Relaxed surfaces of CdAl2Te4 (I-4)

Miller indices refer to the conventional cell with roughly a = 6.0 Å, c = 12.2 Å. A slab's termination, or an adsorbate's site, needn't be the most stable one. Unless it was free, the lattice is the bulk crystal's, which may come from another functional.

A (102) slab (10 Al, 5 Cd and 20 Te atoms), relaxed in r2SCAN+rVV10 with the first 7 atoms held:
35
Lattice="6.1933 0 0 0 17.0928 0 0 0 23.2553" pbc="T T F"
Te 1.696 3.652 11.458
Te 1.4 12.158 11.496
Al 3.097 5.873 11.586
Al 3.097 10.146 11.586
Cd 3.097 14.419 11.586
Te 1.52 16.767 11.594
Te 1.576 8.006 11.797
Te 1.764 12.5 6.74
Te 1.493 8.264 6.971
Te 1.182 4.039 7.082
Te 1.462 16.613 7.256
Al 2.605 10.309 7.809
Cd 2.738 2.023 7.915
Al 2.807 14.484 7.861
Te 4.449 5.856 9.335
Cd 0.077 8.042 9.334
Te 4.894 14.357 9.348
Al 0.045 3.926 9.35
Te 4.587 10.456 9.456
Al 6.177 16.662 9.458
Te 4.75 1.715 9.755
Te 4.593 1.38 13.539
Te 4.779 9.979 13.583
Cd 6.186 3.686 13.696
Te 4.68 6.051 13.723
Al 0.012 16.326 13.747
Al 0.042 12.203 13.815
Te 4.598 14.297 13.967
Al 2.683 1.37 15.207
Al 2.777 5.815 15.439
Cd 2.612 9.935 15.385
Te 1.497 16.367 15.876
Te 1.268 12.206 16.018
Te 1.619 3.559 16.099
Te 1.691 7.644 16.66
